Relaxed structures: Fm-3m Mg2Sn(110) on F-43m CdTe(110)

1 cell of Mg2Sn(110) on 1 of CdTe(110), with [1-10] along [1-10]; the film is strained by −3.1% and −3.1% in the plane and +1.8% along its normal. The learned potential PET-MAD placed the film on the substrate, for up to three pairs of terminations. DFT then relaxed up to 6 Å on each side of the interface, with the rest of the substrate held and the rest of the film rigid, and the same atoms of each slab alone.

The interface (10 Cd, 20 Mg, 10 Sn and 10 Te atoms), relaxed in r2SCAN+rVV10:
50
Lattice="4.6152 0 0 0 6.5269 0 0 0 60.48" pbc="T T F"
Te 4.613 5.041 7.601
Cd 2.304 3.733 8.407
Cd 4.614 6.459 10.021
Te 2.305 1.579 10.149
Cd 2.308 3.264 12.411
Te 0 4.895 12.411
Cd 0 0 14.719
Te 2.308 1.632 14.719
Cd 2.308 3.264 17.027
Te 0 4.895 17.027
Cd 0 0 19.334
Te 2.308 1.632 19.334
Cd 2.308 3.264 21.642
Te 0 4.895 21.642
Cd 0 0 23.949
Te 2.308 1.632 23.949
Cd 2.304 3.32 26.204
Te 4.612 4.922 26.26
Te 2.304 1.668 28.551
Cd 4.612 6.462 28.643
Mg 2.3 3.329 30.867
Sn 4.608 4.934 30.976
Mg 2.3 0.028 31.086
Mg 4.608 0.104 33.369
Sn 2.3 1.784 33.36
Mg 4.608 3.417 33.406
Mg 2.298 0.17 35.804
Mg 2.301 3.387 35.805
Sn 4.608 5.042 35.804
Mg 4.609 0.124 38.229
Sn 2.3 1.779 38.228
Mg 4.606 3.434 38.228
Mg 2.298 0.17 40.651
Mg 2.301 3.387 40.652
Sn 4.608 5.042 40.652
Mg 4.609 0.124 43.076
Sn 2.3 1.779 43.075
Mg 4.606 3.434 43.075
Mg 2.298 0.17 45.499
Mg 2.301 3.387 45.5
Sn 4.608 5.042 45.499
Mg 4.609 0.124 47.923
Sn 2.3 1.779 47.923
Mg 4.606 3.434 47.923
Sn 4.608 5.042 50.336
Mg 2.302 0.217 50.391
Mg 2.303 3.339 50.394
Mg 4.612 0.224 52.632
Mg 4.612 3.335 52.634
Sn 2.304 1.78 52.908

The strained slab of Fm-3m Mg2Sn(110) alone (20 Mg and 10 Sn atoms), relaxed in r2SCAN+rVV10:
30
Lattice="4.6152 0 0 0 6.5269 0 0 0 35.84" pbc="T T F"
Sn 4.606 5.056 6.851
Mg 2.299 0.063 7.136
Mg 2.298 3.522 7.135
Mg 4.605 0.09 9.393
Sn 2.298 1.793 9.407
Mg 4.606 3.495 9.393
Mg 2.296 0.184 11.859
Mg 2.299 3.401 11.86
Sn 4.606 5.056 11.859
Mg 4.607 0.137 14.283
Sn 2.298 1.792 14.283
Mg 4.604 3.447 14.283
Mg 2.296 0.184 16.706
Mg 2.299 3.401 16.707
Sn 4.606 5.056 16.707
Mg 4.607 0.137 19.131
Sn 2.298 1.792 19.13
Mg 4.604 3.447 19.13
Mg 2.296 0.184 21.554
Mg 2.299 3.401 21.555
Sn 4.606 5.056 21.554
Mg 4.607 0.137 23.978
Sn 2.298 1.792 23.978
Mg 4.604 3.447 23.978
Mg 2.3 0.231 26.446
Mg 2.3 3.353 26.449
Sn 4.605 5.056 26.391
Mg 4.61 0.237 28.686
Mg 4.609 3.348 28.689
Sn 2.301 1.793 28.962
